Relaxed structures: R-3c Ga2O3(10-11) on P42/mnm SnO2(100)

2 cells of Ga2O3(10-11) on 3 of SnO2(100), with [1-210] along [010]; the film is strained by +2.3% and −4.7% in the plane and +1.5% along its normal. The learned potential PET-MAD placed the film on the substrate, for up to three pairs of terminations. DFT then relaxed up to 6 Å on each side of the interface, with the rest of the substrate held and the rest of the film rigid, and the same atoms of each slab alone.

The strained slab of R-3c Ga2O3(10-11) alone (36 Ga and 54 O atoms), relaxed in r2SCAN+rVV10:
90
Lattice="0 4.7519 0 -9.6145 0 0 0 0 32" pbc="T T F"
O -8.856 1.646 6.7
O -4.049 4.022 6.7
Ga -8.191 0.188 7.479
Ga -3.384 2.564 7.479
O -1.989 1.37 7.603
O -6.796 3.746 7.603
Ga -0.373 2.324 7.941
Ga -5.181 4.7 7.94
O -4.89 1.735 8.324
O -0.082 4.11 8.324
O -7.495 1.03 9.052
O -2.688 3.406 9.052
Ga -1.793 0.255 9.24
Ga -6.599 2.632 9.241
O -0.413 1.62 9.749
O -5.22 3.996 9.748
Ga -8.679 0.258 10.277
Ga -3.872 2.634 10.277
O -3.095 0.96 10.553
O -7.902 3.337 10.553
O -5.657 1.879 11
O -0.849 4.256 11
Ga -4.909 0.22 11.424
Ga -0.101 2.597 11.424
O -8.342 1.186 11.883
O -3.535 3.562 11.883
Ga -2.153 0.228 12.224
Ga -6.96 2.604 12.224
O -1.4 1.901 12.659
O -6.207 4.277 12.659
O -3.969 0.972 13.092
O -8.776 3.348 13.092
Ga -7.993 0.259 13.511
Ga -3.186 2.635 13.511
O -6.626 1.703 13.918
O -1.819 4.079 13.918
Ga -5.258 0.266 14.327
Ga -0.45 2.642 14.327
O -9.284 0.975 14.743
O -4.476 3.351 14.743
O -2.241 1.899 15.179
O -7.048 4.275 15.179
Ga -1.461 0.23 15.597
Ga -6.268 2.606 15.597
O -4.901 1.17 16.005
O -0.093 3.545 16.005
Ga -8.34 0.236 16.412
Ga -3.533 2.612 16.412
O -7.56 1.901 16.831
O -2.753 4.277 16.831
O -0.514 0.972 17.265
O -5.322 3.348 17.265
Ga -4.538 0.259 17.684
Ga -9.345 2.635 17.684
O -3.171 1.703 18.09
O -7.978 4.079 18.09
Ga -1.803 0.266 18.499
Ga -6.61 2.642 18.499
O -5.829 0.975 18.916
O -1.022 3.351 18.916
O -8.401 1.899 19.352
O -3.594 4.275 19.352
Ga -7.621 0.23 19.769
Ga -2.813 2.606 19.769
O -1.445 1.189 20.125
O -6.252 3.565 20.125
Ga -4.876 0.225 20.591
Ga -0.068 2.601 20.591
O -4.127 1.886 21.004
O -8.934 4.262 21.004
O -6.685 0.96 21.452
O -1.878 3.336 21.452
Ga -1.107 0.259 21.731
Ga -5.914 2.635 21.731
O -9.37 1.618 22.263
O -4.562 3.994 22.263
Ga -7.994 0.253 22.769
Ga -3.187 2.629 22.769
O -2.285 1.033 22.956
O -7.092 3.409 22.956
O -4.888 1.737 23.692
O -0.081 4.113 23.692
Ga -9.406 2.326 24.071
Ga -4.599 4.702 24.071
O -7.793 1.373 24.402
O -2.985 3.749 24.402
Ga -1.592 0.19 24.537
Ga -6.4 2.566 24.537
O -0.923 1.649 25.315
O -5.73 4.026 25.315
